Relaxed point defects in SrLaScO4 (Cmc21)

Each is one defect in a periodic cell, named by the atoms that it adds and removes. Nearby atoms may have rearranged, and its site needn't be the most stable one. Unless it was free, the lattice is the bulk crystal's, which may come from another functional.

One O vacancy (La12O47Sc12Sr12, charge +2), loosely relaxed in r2SCAN:
83
Lattice="0 0 -11.6821 8.5296 6.2167 -5.841 8.5296 -6.2167 -5.841" pbc="T T T"
O 14.521 -0.849 -20.747
La 14.002 1.371 -20.241
O 12.808 -2.622 -18.824
O 13.969 0.896 -17.762
Sr 11.406 1.287 -17.493
Sc 11.329 -3.024 -17.395
La 8.524 -1.27 -17.446
La 14.344 -1.335 -17.365
Sc 8.525 3.05 -17.418
O 8.621 5.145 -17.079
O 10.913 -1.031 -16.975
O 7.1 -3.671 -15.897
O 9.956 -3.655 -15.892
O 7.131 2.805 -15.913
O 9.913 2.756 -15.898
O 14.384 -0.907 -14.996
O 8.498 -0.983 -14.768
Sc 8.521 -3.015 -14.573
Sr 8.522 4.816 -14.597
Sr 5.682 -1.254 -14.55
Sr 11.366 -1.258 -14.543
Sc 5.626 3.144 -14.497
Sc 11.419 3.158 -14.499
La 14.169 1.322 -14.434
La 8.521 1.399 -14.411
O 5.308 1.094 -14.263
O 11.746 1.103 -14.255
O 7.131 -3.358 -13.113
O 9.916 -3.313 -13.109
O 7.099 3.147 -13.077
O 9.969 3.245 -13.057
O 4.237 -2.714 -13.036
O 12.819 -2.72 -13.039
O 8.605 0.927 -12.083
O 14.1 0.895 -12.056
O 2.962 0.91 -12.044
Sr 5.608 1.313 -11.709
Sr 11.416 1.316 -11.705
Sc 11.364 -3.065 -11.618
Sc 5.692 -3.047 -11.615
Sc 8.526 3.041 -11.604
Sr 8.53 -4.849 -11.487
La 14.319 -1.357 -11.482
La 2.671 -1.333 -11.474
La 8.551 -1.289 -11.495
O 8.422 5.175 -11.476
O 6.132 -1.023 -11.443
O 10.988 -1.025 -11.432
O 4.241 -2.981 -10.176
O 12.814 -2.994 -10.182
O 7.055 -3.393 -10.094
O 9.995 -3.355 -10.107
O 7.145 2.793 -10.101
O 9.929 2.88 -10.121
O 12.804 3.042 -10.131
O 4.253 3.056 -10.122
O 8.534 -0.889 -9.066
O 2.533 -0.845 -9.071
Sr 5.811 -1.313 -8.807
Sr 11.258 -1.32 -8.81
Sr 8.522 4.891 -8.798
Sc 8.532 -3.189 -8.667
Sc 5.699 3.153 -8.666
Sc 11.368 3.171 -8.663
La 3.049 1.375 -8.564
La 8.569 1.397 -8.62
O 8.613 -5.219 -8.412
O 5.472 1.057 -8.38
O 11.541 1.06 -8.405
O 7.125 -2.949 -7.206
O 9.934 -2.922 -7.2
O 7.086 3.342 -7.168
O 9.955 3.274 -7.19
O 4.258 -2.633 -7.149
O 8.487 0.945 -6.289
O 3.044 0.892 -6.08
Sr 8.538 -4.91 -5.916
Sr 5.653 1.277 -5.81
Sc 5.733 -3.054 -5.714
La 2.766 -1.363 -5.684
O 6.107 -1.049 -5.31
O 2.695 -0.911 -3.313
La 2.851 1.314 -2.748

One O vacancy (La12O47Sc12Sr12, charge +1, atomic moments summing to 0.3 μB), relaxed in r2SCAN:
83
Lattice="0 0 -11.6821 8.5296 6.2167 -5.841 8.5296 -6.2167 -5.841" pbc="T T T"
O 14.444 -0.886 -20.806
La 14.087 1.353 -20.255
O 12.826 -2.623 -18.829
O 14.035 0.907 -17.81
Sr 11.435 1.296 -17.509
Sc 11.344 -2.998 -17.413
La 8.527 -1.29 -17.416
La 14.366 -1.333 -17.357
Sc 8.523 3.031 -17.42
O 8.606 5.125 -17.112
O 10.953 -1.003 -17.007
O 7.084 -3.571 -15.926
O 9.97 -3.55 -15.926
O 9.921 2.741 -15.911
O 7.123 2.778 -15.923
O 14.4 -0.909 -14.992
O 8.502 -0.973 -14.829
Sc 8.522 -3.06 -14.56
Sr 5.712 -1.275 -14.571
Sr 11.335 -1.276 -14.561
Sr 8.519 4.856 -14.602
Sc 5.629 3.126 -14.499
Sc 11.41 3.148 -14.501
La 14.163 1.322 -14.429
La 8.52 1.39 -14.426
O 5.321 1.074 -14.232
O 11.729 1.087 -14.225
O 7.109 -3.157 -13.093
O 9.939 -3.13 -13.095
O 7.099 3.174 -13.065
O 4.229 -2.679 -13.015
O 12.823 -2.688 -13.025
O 9.965 3.269 -13.047
O 8.604 0.916 -12.11
O 2.946 0.914 -12.035
O 14.105 0.895 -12.047
Sr 5.59 1.308 -11.693
Sr 11.43 1.314 -11.689
Sr 8.528 -4.868 -11.6
Sc 5.696 -3.025 -11.598
Sc 11.36 -3.041 -11.607
Sc 8.525 3.027 -11.589
La 14.315 -1.363 -11.495
La 2.682 -1.341 -11.494
La 8.549 -1.3 -11.502
O 8.429 5.138 -11.356
O 6.102 -1.004 -11.333
O 11.016 -1.006 -11.34
O 4.249 -3.06 -10.16
O 12.806 -3.066 -10.172
O 7.061 -3.44 -10.097
O 9.983 -3.38 -10.12
O 7.136 2.743 -10.093
O 9.935 2.827 -10.11
O 4.256 3.07 -10.133
O 12.805 3.051 -10.136
O 2.61 -0.886 -9.13
O 8.529 -0.898 -9.066
Sr 5.787 -1.301 -8.791
Sr 11.284 -1.308 -8.8
Sr 8.525 4.894 -8.773
Sc 8.533 -3.209 -8.674
Sc 5.676 3.125 -8.665
Sc 11.39 3.144 -8.661
La 2.964 1.356 -8.581
La 8.562 1.383 -8.609
O 5.406 1.053 -8.362
O 11.604 1.058 -8.386
O 8.665 -5.227 -8.345
O 7.115 -2.961 -7.221
O 9.942 -2.903 -7.212
O 4.239 -2.637 -7.152
O 9.958 3.244 -7.196
O 7.085 3.296 -7.179
O 8.495 0.922 -6.284
O 2.986 0.901 -6.119
Sr 8.543 -4.908 -5.875
Sr 5.624 1.284 -5.824
Sc 5.72 -3.034 -5.732
La 2.744 -1.359 -5.675
O 6.073 -1.027 -5.35
O 2.684 -0.92 -3.317
La 2.827 1.307 -2.747

One Sr vacancy (La12O48Sc12Sr11, charge -2), loosely relaxed in r2SCAN:
83
Lattice="0 0 -11.6821 8.5296 6.2167 -5.841 8.5296 -6.2167 -5.841" pbc="T T T"
O 14.202 -0.897 -20.817
La 14.359 1.364 -20.203
O 12.872 -2.757 -18.841
O 14.028 0.912 -17.813
Sr 11.369 1.316 -17.515
Sc 11.362 -3.179 -17.444
Sc 8.515 3.098 -17.425
La 8.65 -1.457 -17.336
La 14.301 -1.36 -17.338
O 11.042 -1.056 -17.135
O 8.851 5.095 -17.128
O 7.032 3.018 -16.037
O 12.692 3.087 -16.041
O 7.049 -3.145 -15.875
O 9.835 2.667 -15.875
O 10.102 -3.426 -15.829
O 8.6 -0.936 -14.935
O 14.277 -0.942 -14.907
Sr 8.526 4.966 -14.667
Sr 11.335 -1.35 -14.65
Sr 5.696 -1.33 -14.619
Sc 8.56 -3.191 -14.503
La 13.992 1.336 -14.482
Sc 5.672 3.107 -14.515
Sc 11.322 3.157 -14.527
La 8.398 1.307 -14.43
O 11.635 1.043 -14.272
O 5.993 1.031 -14.233
O 8.201 -5.19 -14.053
O 4.312 -2.892 -13.095
O 7.136 3.306 -13.075
O 7.16 -2.895 -12.967
O 12.836 -2.899 -13.019
O 9.965 -2.814 -13.038
O 10.012 3.461 -12.995
O 3.183 0.935 -12.105
O 8.74 0.93 -12.068
O 14.093 0.949 -12.145
Sr 5.69 1.316 -11.707
Sr 11.402 1.312 -11.723
Sc 5.659 -3.029 -11.574
Sc 11.371 -3.039 -11.579
Sc 8.555 3.133 -11.589
Sr 8.549 -4.916 -11.544
La 8.439 -1.337 -11.501
La 14.158 -1.267 -11.546
La 2.6 -1.239 -11.526
O 11.775 -1.009 -11.256
O 6.029 -1.008 -11.247
O 8.14 5.153 -11.215
O 9.865 -3.001 -10.219
O 4.319 3.025 -10.176
O 7.176 2.662 -10.085
O 12.831 2.709 -10.124
O 9.971 3.041 -10.131
O 6.975 -3.47 -10.021
O 2.67 -0.887 -9.134
O 8.414 -0.89 -9.103
O 8.961 -5.198 -8.813
Sr 11.407 -1.323 -8.762
Sr 5.755 -1.309 -8.747
Sc 5.712 3.069 -8.68
Sc 11.414 3.073 -8.674
Sr 8.524 4.907 -8.738
Sc 8.517 -3.183 -8.638
La 8.674 1.326 -8.551
La 2.944 1.346 -8.531
O 11.075 1.004 -8.368
O 5.322 1.015 -8.341
O 4.281 -2.866 -7.25
O 10.038 -2.922 -7.309
O 7.158 -2.74 -7.18
O 7.115 3.34 -7.225
O 9.998 3.26 -7.173
O 8.368 0.854 -6.183
O 2.705 0.932 -6.136
Sc 5.762 -3.186 -5.764
Sr 5.698 1.306 -5.829
La 3.018 -1.361 -5.644
O 5.349 -1.045 -5.411
O 4.165 2.713 -4.196
O 2.945 -0.967 -3.216
La 2.717 1.319 -2.772

One La vacancy (La11O48Sc12Sr12, charge -3), loosely relaxed in r2SCAN:
83
Lattice="0 0 -11.6821 8.5296 6.2167 -5.841 8.5296 -6.2167 -5.841" pbc="T T T"
O 14.039 -0.907 -20.805
La 14.398 1.345 -20.302
O 12.837 -2.95 -18.872
O 14.308 0.89 -17.9
Sr 11.16 1.219 -17.468
Sc 8.515 3.227 -17.468
Sc 11.35 -3.033 -17.421
La 14.154 -1.325 -17.315
O 11.781 -1.062 -17.051
O 8.921 5.341 -17.101
O 9.949 2.952 -15.987
O 7.086 3.154 -16.013
O 10.042 -3.403 -15.894
O 7.04 -3.291 -15.929
O 12.859 2.747 -15.896
O 14.086 -0.922 -14.919
Sc 8.526 -3.001 -14.589
Sr 5.638 -1.306 -14.554
Sr 11.42 -1.32 -14.558
Sr 8.566 4.891 -14.641
Sc 11.372 3.033 -14.509
Sc 5.698 3.098 -14.515
O 8.481 -0.926 -14.359
La 8.54 1.309 -14.406
La 14.41 1.371 -14.39
O 8.411 -5.188 -14.273
O 6.005 1.052 -14.253
O 11.058 0.997 -14.202
O 12.788 -3.071 -13.067
O 7.065 -2.994 -13.081
O 9.938 3.407 -13.08
O 9.925 -2.953 -13.038
O 4.194 -2.916 -12.996
O 12.709 3.165 -12.976
O 7.082 3.46 -13.038
O 2.958 0.911 -12.082
O 14.359 0.882 -12.025
O 8.507 0.993 -12.013
Sr 8.523 -4.884 -11.725
La 8.358 -1.322 -11.696
Sr 5.698 1.341 -11.719
Sr 11.332 1.32 -11.695
Sc 5.648 -3.183 -11.59
Sc 11.36 -3.174 -11.589
Sc 8.528 3.19 -11.589
La 2.726 -1.313 -11.542
La 14.087 -1.348 -11.524
O 11.644 -1.073 -11.35
O 5.865 -1.047 -11.357
O 8.651 5.227 -11.229
O 7.126 -3.337 -10.173
O 9.981 2.894 -10.164
O 9.969 -3.337 -10.124
O 4.26 2.697 -10.083
O 12.846 2.654 -10.054
O 7.119 2.968 -10.126
O 8.562 -0.935 -9.281
O 2.999 -0.913 -9.109
Sr 5.65 -1.3 -8.829
Sr 11.402 -1.315 -8.804
Sr 8.564 4.911 -8.773
Sc 8.524 -2.975 -8.668
Sc 5.723 3.04 -8.651
Sc 11.365 2.995 -8.659
La 2.77 1.366 -8.592
La 8.543 1.236 -8.51
O 8.436 -5.156 -8.383
O 6.03 1.006 -8.269
O 11.049 0.974 -8.258
O 10.05 -3.031 -7.309
O 6.962 -2.917 -7.349
O 9.942 3.421 -7.246
O 7.043 3.618 -7.173
O 2.674 0.892 -6.24
O 8.471 1.175 -6.184
Sr 8.494 -4.737 -5.86
Sr 5.881 1.217 -5.777
Sc 5.695 -2.98 -5.737
La 2.805 -1.327 -5.633
O 5.201 -1.036 -5.36
O 4.229 2.698 -4.25
O 2.846 -0.919 -3.221
La 2.736 1.389 -2.731

One Sc vacancy (La12O48Sc11Sr12, charge -3), relaxed in r2SCAN:
83
Lattice="0 0 -11.6821 8.5296 6.2167 -5.841 8.5296 -6.2167 -5.841" pbc="T T T"
O 14.207 -0.9 -20.803
La 14.813 1.495 -20.267
O 12.793 -3.032 -18.934
O 14.448 0.914 -17.851
Sr 11.263 1.277 -17.506
Sc 8.523 3.159 -17.482
Sc 11.399 -3.13 -17.441
La 14.142 -1.306 -17.342
La 8.503 -1.525 -17.06
O 11.734 -1.055 -17.111
O 8.634 5.238 -17.115
O 7.131 -3.239 -16.085
O 9.948 -3.244 -16.064
O 9.972 2.915 -16.021
O 7.12 2.961 -15.989
O 12.857 2.651 -15.858
O 14.227 -0.895 -14.983
O 8.708 -0.71 -14.955
Sr 8.536 4.782 -14.654
Sr 5.634 -1.325 -14.578
Sr 11.256 -1.345 -14.593
La 14.393 1.357 -14.475
Sc 5.712 3.024 -14.503
Sc 11.36 3.007 -14.503
La 8.544 1.387 -14.397
O 8.536 -5.364 -14.14
O 6.042 1 -14.135
O 11.149 0.994 -14.128
O 9.924 3.341 -13.07
O 12.833 -2.97 -13.028
O 7.005 -2.779 -13.013
O 7.053 3.467 -12.981
O 4.132 -3.01 -12.943
O 9.972 -2.836 -12.946
O 2.633 0.939 -12.143
O 14.375 0.923 -12.138
O 8.493 0.914 -12.002
La 8.505 -1.457 -11.775
Sr 5.771 1.296 -11.662
Sr 11.334 1.29 -11.675
Sr 8.541 -4.875 -11.635
Sc 5.615 -3.099 -11.572
Sc 11.43 -3.119 -11.574
Sc 8.537 3.191 -11.57
La 2.785 -1.298 -11.506
La 14.188 -1.305 -11.495
O 5.295 -1.029 -11.251
O 11.746 -1.046 -11.242
O 8.784 5.218 -11.192
O 7.104 -3.231 -10.158
O 9.993 2.865 -10.162
O 10.002 -3.256 -10.093
O 4.219 2.665 -10.1
O 7.121 2.968 -10.123
O 12.903 2.627 -10.021
O 8.538 -0.901 -9.354
O 2.819 -0.897 -9.114
Sr 5.514 -1.257 -8.763
Sr 11.497 -1.276 -8.76
Sc 8.519 -2.889 -8.694
Sc 11.391 2.937 -8.658
Sc 5.661 2.989 -8.665
Sr 8.517 4.884 -8.747
La 8.535 1.24 -8.592
La 2.262 1.486 -8.584
O 8.529 -5.109 -8.442
O 6.077 1.002 -8.309
O 10.974 0.967 -8.264
O 7.052 -2.767 -7.259
O 9.929 3.406 -7.251
O 4.166 -2.936 -7.157
O 9.919 -2.715 -7.192
O 7.049 3.463 -7.179
O 2.673 0.93 -6.186
O 8.496 0.915 -6.144
Sr 8.519 -4.866 -5.91
Sr 5.788 1.282 -5.84
Sc 5.633 -3.093 -5.745
La 2.79 -1.292 -5.657
O 5.414 -1.043 -5.379
O 4.259 2.636 -4.227
O 2.93 -0.913 -3.261
La 2.671 1.361 -2.795

One Sc vacancy (La12O48Sc11Sr12, charge -2, atomic moments summing to 0.9 μB), loosely relaxed in r2SCAN:
83
Lattice="0 0 -11.6821 8.5296 6.2167 -5.841 8.5296 -6.2167 -5.841" pbc="T T T"
O 14.229 -0.9 -20.781
La 14.825 1.442 -20.201
O 12.781 -3.016 -18.882
O 12.619 3.22 -18.728
O 14.399 0.906 -17.814
Sc 11.334 -3.126 -17.464
Sr 11.276 1.285 -17.522
Sc 8.528 3.165 -17.494
La 14.1 -1.319 -17.354
La 8.416 -1.401 -17.19
O 11.646 -1.075 -17.101
O 8.62 5.225 -17.104
O 7.323 -3.366 -16.11
O 9.764 -3.298 -16.094
O 7.127 2.939 -15.977
O 9.986 2.903 -16.017
O 12.876 2.694 -15.81
O 14.194 -0.921 -15.007
O 8.638 -0.688 -15.021
Sr 8.539 4.775 -14.653
Sr 5.74 -1.315 -14.575
Sr 11.21 -1.339 -14.598
La 14.393 1.33 -14.509
Sc 5.709 3.043 -14.494
Sc 11.361 3.009 -14.484
La 8.522 1.385 -14.396
O 8.54 -5.391 -14.055
O 5.991 1.02 -14.108
O 11.179 0.997 -14.106
O 9.899 3.32 -13.075
O 12.847 -2.949 -12.997
O 6.997 -2.801 -13.011
O 7.047 3.479 -12.978
O 9.967 -2.833 -12.941
O 2.637 0.938 -12.163
O 14.332 0.926 -12.145
O 8.478 0.912 -11.983
La 8.491 -1.451 -11.75
Sr 11.361 1.286 -11.659
Sr 8.539 -4.869 -11.595
Sc 5.602 -3.074 -11.566
Sc 11.432 -3.094 -11.569
Sr 5.714 1.303 -11.646
Sc 8.514 3.165 -11.574
La 2.781 -1.297 -11.483
La 14.176 -1.308 -11.486
O 5.308 -1.02 -11.235
O 11.731 -1.039 -11.219
O 8.819 5.205 -11.206
O 7.116 -3.219 -10.184
O 10.025 2.885 -10.188
O 10.019 -3.288 -10.088
O 7.071 2.991 -10.149
O 4.058 2.673 -10.019
O 13.061 2.701 -9.942
O 8.557 -0.921 -9.328
O 2.786 -0.894 -9.085
Sr 5.543 -1.262 -8.761
Sr 11.46 -1.273 -8.756
Sr 8.497 4.865 -8.76
Sc 8.526 -2.937 -8.719
Sc 5.629 3.005 -8.662
Sc 11.42 2.982 -8.659
La 8.54 1.258 -8.628
O 8.501 -5.137 -8.52
La 2.251 1.451 -8.531
O 6.078 1.015 -8.334
O 10.996 0.998 -8.304
O 7.043 -2.856 -7.305
O 9.934 3.446 -7.27
O 9.894 -2.718 -7.204
O 7.035 3.469 -7.182
O 4.146 -2.856 -7.061
O 2.728 0.932 -6.175
O 8.518 0.957 -6.211
Sr 8.531 -4.908 -6.019
Sr 5.784 1.306 -5.853
Sc 5.676 -3.121 -5.771
La 2.677 -1.303 -5.679
O 5.893 -1.076 -5.375
O 4.266 2.671 -4.214
O 2.994 -0.918 -3.322
La 2.732 1.34 -2.825

One interstitial O atom (La12O49Sc12Sr12, charge -2), loosely relaxed in r2SCAN:
85
Lattice="0 0 -11.6821 8.5296 6.2167 -5.841 8.5296 -6.2167 -5.841" pbc="T T T"
O 14.313 -0.976 -20.891
La 14.373 1.283 -20.462
O 12.906 -2.636 -18.802
O 14.278 1.033 -18.221
Sr 8.541 -4.911 -17.509
Sc 11.397 -3.061 -17.452
Sr 11.422 1.246 -17.464
La 8.626 -1.356 -17.409
Sc 8.533 2.973 -17.424
La 14.232 -1.176 -17.285
O 10.872 -1.081 -17.205
O 8.306 5.114 -17.235
O 9.974 -3.46 -16.007
O 7.115 -3.199 -15.996
O 7.074 2.708 -16.001
O 12.718 3.144 -16.041
O 12.804 -3.018 -15.938
O 13.01 0.129 -15.946
O 9.88 2.928 -15.906
O 8.539 -0.899 -14.936
Sr 11.356 -1.21 -14.688
Sr 8.492 4.894 -14.672
Sr 5.73 -1.287 -14.614
Sc 8.561 -3.091 -14.542
Sc 5.673 3.082 -14.517
Sc 11.333 3.193 -14.48
La 14.104 1.256 -14.41
La 8.628 1.36 -14.367
O 8.281 -5.184 -14.315
O 14.661 -1.028 -14.151
O 5.402 1.033 -14.127
O 11.037 1.154 -14.064
O 10.05 -2.989 -13.178
O 7.208 3.168 -13.152
O 7.241 -2.809 -12.994
O 4.291 -2.683 -13.036
O 12.889 -2.874 -12.933
O 10.012 3.62 -12.933
O 3.009 0.937 -11.96
O 8.663 0.98 -11.975
O 14.195 0.963 -11.871
Sr 8.511 -4.907 -11.781
La 14.403 -1.333 -11.673
Sr 5.673 1.321 -11.658
Sc 5.729 -3.098 -11.628
Sc 11.348 -3.024 -11.594
Sr 11.309 1.343 -11.612
Sc 8.501 3.218 -11.562
La 2.838 -1.385 -11.497
La 8.548 -1.294 -11.483
O 11.133 -1.003 -11.268
O 6.046 -1.023 -11.222
O 8.105 5.227 -11.176
O 9.824 -3.309 -10.258
O 7.129 2.724 -10.098
O 12.824 2.881 -10.11
O 9.937 3.018 -10.087
O 6.985 -3.616 -10.046
O 2.644 -0.862 -9.165
O 8.46 -0.946 -9.058
Sr 5.774 -1.335 -8.786
Sr 11.361 -1.321 -8.768
Sc 8.533 -3.256 -8.696
Sr 8.559 4.893 -8.663
La 8.696 1.349 -8.605
La 2.915 1.379 -8.592
Sc 5.725 3.074 -8.64
Sc 11.426 3.123 -8.64
O 5.253 0.993 -8.438
O 11.201 1.06 -8.385
O 8.847 -5.233 -8.277
O 10.04 -2.967 -7.317
O 4.296 -2.92 -7.265
O 7.198 2.871 -7.254
O 7.19 -2.907 -7.169
O 10.035 3.395 -7.122
O 2.809 0.905 -6.173
O 8.713 0.875 -6.205
Sr 5.567 1.338 -5.862
Sc 5.704 -3.084 -5.773
La 2.995 -1.327 -5.631
O 5.458 -1.012 -5.475
O 4.127 2.893 -4.195
O 2.862 -0.921 -3.281
La 2.855 1.312 -2.725

One interstitial O atom (La12O49Sc12Sr12, charge -1, atomic moments summing to 0.9 μB), relaxed in r2SCAN:
85
Lattice="0 0 -11.6821 8.5296 6.2167 -5.841 8.5296 -6.2167 -5.841" pbc="T T T"
O 14.275 -0.959 -20.903
La 14.378 1.293 -20.404
O 12.891 -2.645 -18.811
O 14.152 0.979 -18.144
Sr 8.543 -4.902 -17.515
Sc 11.392 -3.049 -17.441
La 8.626 -1.342 -17.383
Sr 11.464 1.24 -17.445
Sc 8.534 3.026 -17.435
La 14.311 -1.252 -17.327
O 8.283 5.147 -17.208
O 10.889 -1.054 -17.131
O 9.986 -3.471 -15.978
O 7.126 -3.208 -15.997
O 12.807 -3.098 -15.958
O 7.09 2.752 -15.989
O 12.769 3.017 -15.996
O 9.907 2.966 -15.944
O 13.129 -0.035 -15.751
O 8.512 -0.913 -14.92
Sr 8.498 4.888 -14.661
Sr 5.721 -1.29 -14.597
Sr 11.334 -1.245 -14.618
Sc 8.555 -3.108 -14.535
Sc 5.669 3.078 -14.521
Sc 11.34 3.171 -14.489
O 14.588 -1.004 -14.408
La 8.623 1.353 -14.401
La 14.213 1.404 -14.374
O 8.273 -5.2 -14.278
O 5.393 1.038 -14.152
O 10.995 1.135 -14.12
O 10.015 -2.99 -13.141
O 7.178 3.201 -13.129
O 7.207 -2.856 -13.005
O 12.879 -2.838 -12.966
O 4.276 -2.71 -13.025
O 10.013 3.589 -12.952
O 2.969 0.933 -11.997
O 8.652 0.965 -12.014
O 14.272 0.957 -11.94
Sr 8.557 -4.902 -11.745
Sr 5.661 1.312 -11.688
Sr 11.313 1.345 -11.657
Sc 5.727 -3.101 -11.619
Sc 11.363 -3.017 -11.599
La 14.39 -1.333 -11.631
Sc 8.52 3.168 -11.577
La 2.866 -1.38 -11.509
La 8.545 -1.297 -11.503
O 11.146 -0.994 -11.294
O 5.971 -1.034 -11.237
O 8.148 5.205 -11.208
O 9.877 -3.293 -10.219
O 7.042 -3.551 -10.074
O 7.135 2.7 -10.112
O 12.837 2.82 -10.091
O 9.949 2.997 -10.1
O 2.745 -0.881 -9.163
O 8.452 -0.924 -9.104
Sr 5.754 -1.304 -8.784
Sr 11.386 -1.305 -8.784
Sc 8.558 -3.185 -8.688
Sc 5.71 3.02 -8.664
Sr 8.581 4.904 -8.707
La 8.691 1.348 -8.597
La 2.912 1.367 -8.582
Sc 11.42 3.105 -8.64
O 5.289 0.998 -8.376
O 8.774 -5.2 -8.297
O 11.144 1.055 -8.333
O 4.297 -2.971 -7.253
O 10.021 -2.914 -7.285
O 7.176 3.068 -7.264
O 7.166 -2.865 -7.185
O 10.029 3.421 -7.131
O 2.79 0.909 -6.171
O 8.592 0.902 -6.207
Sr 5.601 1.337 -5.843
Sc 5.704 -3.07 -5.746
La 2.982 -1.325 -5.642
O 5.422 -1.017 -5.45
O 4.159 2.9 -4.226
O 2.84 -0.923 -3.29
La 2.846 1.32 -2.739

One interstitial Sr atom (La12O48Sc12Sr13, charge +1, atomic moments summing to 0.5 μB), loosely relaxed in r2SCAN:
85
Lattice="0 0 -11.6821 8.5296 6.2167 -5.841 8.5296 -6.2167 -5.841" pbc="T T T"
O 14.398 -0.885 -20.835
La 14.252 1.349 -20.335
O 12.762 -2.782 -18.984
O 14.34 0.934 -17.942
Sr 11.431 1.286 -17.7
Sc 11.331 -3.09 -17.514
Sr 8.549 -4.952 -17.412
La 8.381 -1.32 -17.374
La 14.071 -1.322 -17.393
Sc 8.691 3.101 -17.346
O 11.623 -1.01 -17.136
O 9.277 5.069 -16.905
O 7.052 -3.163 -16.003
O 7.193 3.028 -15.959
O 9.969 -3.399 -15.944
O 12.823 2.408 -15.902
O 10.008 2.354 -15.848
O 14.468 -0.955 -15.088
O 8.655 -0.898 -14.967
Sr 5.651 -1.366 -14.766
Sr 11.277 -1.364 -14.717
Sc 8.451 -3.074 -14.512
O 5.608 1.085 -14.458
Sc 5.684 3.272 -14.525
La 14.428 1.23 -14.402
La 8.207 1.317 -14.419
Sr 8.425 5.007 -14.374
Sc 11.439 2.183 -14.328
O 8.099 -5.079 -14.234
O 12.136 0.531 -13.7
O 4.268 -2.932 -13.16
O 9.915 -3.119 -13.057
O 12.778 -2.744 -13.078
O 9.93 2.66 -13.072
O 7.075 -2.61 -13
O 7.034 3.367 -13.011
O 2.833 1.17 -12.481
La 2.797 -1.068 -12.438
O 8.02 0.804 -12.038
O 14.357 0.937 -11.799
Sr 8.43 -4.919 -11.737
Sc 5.588 -3.074 -11.555
Sc 11.343 -3.006 -11.595
Sr 5.554 1.26 -11.629
Sc 8.498 2.957 -11.616
La 8.536 -1.358 -11.456
La 14.241 -1.371 -11.531
Sr 11.484 1.19 -11.409
O 8.834 5.071 -11.449
O 10.87 -1.051 -11.238
O 5.021 -1.122 -11.052
O 12.73 3.116 -10.284
O 7.119 -3.211 -10.16
O 12.843 -2.952 -10.21
O 9.995 -3.408 -10.072
O 9.857 2.626 -10.121
O 4.261 2.902 -10.146
O 7.131 2.889 -10.112
Sr 2.954 -1.685 -9.68
O 8.454 -0.891 -9.036
Sr 8.546 4.859 -8.936
Sc 11.365 2.951 -8.805
Sr 11.229 -1.321 -8.741
Sc 5.715 3.197 -8.685
Sc 8.562 -3.223 -8.637
Sr 5.955 -1.269 -8.608
O 11.716 0.97 -8.573
La 8.366 1.386 -8.549
La 2.891 1.568 -8.473
O 8.38 -5.257 -8.317
O 5.802 1.128 -8.316
O 2.205 -0.478 -7.933
O 4.17 -2.766 -7.406
O 7.093 -2.994 -7.252
O 9.947 3.155 -7.312
O 9.808 -2.666 -7.118
O 7.138 3.528 -7.11
O 8.432 0.95 -6.21
Sc 5.646 -3.079 -5.85
La 2.738 -1.295 -5.847
Sr 5.74 1.373 -5.812
O 3.162 1.033 -5.718
O 5.931 -1.001 -5.646
O 2.759 -0.952 -3.137
La 3.077 1.409 -3.127

One interstitial La atom (La13O48Sc12Sr12, charge +3), loosely relaxed in r2SCAN:
85
Lattice="0 0 -11.6821 8.5296 6.2167 -5.841 8.5296 -6.2167 -5.841" pbc="T T T"
O 14.38 -0.877 -20.799
La 14.268 1.353 -20.339
O 12.749 -2.845 -18.981
O 14.305 0.998 -17.907
Sr 11.417 1.272 -17.716
Sc 11.329 -3.107 -17.49
Sr 8.54 -4.945 -17.423
La 8.375 -1.315 -17.393
La 14.057 -1.307 -17.413
Sc 8.669 3.094 -17.358
O 11.631 -1.022 -17.152
O 9.439 5.067 -16.825
O 7.069 -3.16 -16.002
O 7.201 3.069 -15.956
O 9.988 -3.458 -15.907
O 12.776 2.45 -15.89
O 10.044 2.39 -15.848
O 14.463 -0.943 -15.128
O 8.668 -0.901 -14.997
Sr 5.662 -1.358 -14.807
Sr 11.269 -1.364 -14.725
Sc 8.456 -3.07 -14.501
O 5.601 1.079 -14.475
Sc 5.687 3.279 -14.526
La 14.461 1.225 -14.396
La 8.19 1.302 -14.434
Sc 11.453 2.098 -14.266
Sr 8.4 5.01 -14.313
O 8.101 -5.077 -14.18
O 12.179 0.479 -13.646
O 4.258 -2.887 -13.167
O 9.928 -3.104 -13.055
O 12.771 -2.758 -13.075
O 9.922 2.613 -13.089
O 7.062 -2.567 -12.983
O 7.015 3.352 -13.001
La 2.765 -1.08 -12.636
O 2.869 1.108 -12.349
O 8 0.792 -12.046
O 14.387 0.937 -11.785
Sr 8.45 -4.905 -11.704
Sr 5.556 1.283 -11.663
Sc 5.594 -3.099 -11.57
Sc 11.334 -2.989 -11.578
Sc 8.491 2.928 -11.63
La 14.204 -1.352 -11.525
O 8.879 5.064 -11.538
La 8.546 -1.341 -11.435
Sr 11.495 1.166 -11.379
O 10.873 -1.05 -11.2
O 4.793 -1.08 -10.944
O 12.738 3.113 -10.282
O 7.091 -3.159 -10.155
O 12.833 -2.97 -10.198
O 9.993 -3.416 -10.061
O 9.855 2.613 -10.138
O 4.252 2.871 -10.117
O 7.131 2.911 -10.12
La 2.912 -1.752 -9.77
O 8.468 -0.899 -8.988
Sr 8.53 4.856 -9.008
Sc 11.36 2.91 -8.835
Sr 11.226 -1.32 -8.708
Sc 5.729 3.221 -8.684
Sc 8.556 -3.211 -8.635
O 11.728 0.969 -8.568
La 8.346 1.382 -8.558
Sr 5.951 -1.256 -8.539
La 2.917 1.645 -8.426
O 8.388 -5.265 -8.339
O 5.84 1.15 -8.307
O 2.346 -0.525 -8.084
O 4.155 -2.816 -7.407
O 9.93 3.181 -7.34
O 7.096 -3.02 -7.245
O 9.808 -2.733 -7.097
O 7.14 3.595 -7.094
O 8.443 0.991 -6.182
Sc 5.659 -3.102 -5.841
La 2.763 -1.297 -5.833
O 3.123 1.035 -5.772
Sr 5.72 1.386 -5.808
O 5.929 -1.003 -5.692
O 2.747 -0.926 -3.253
La 3.083 1.458 -3.118
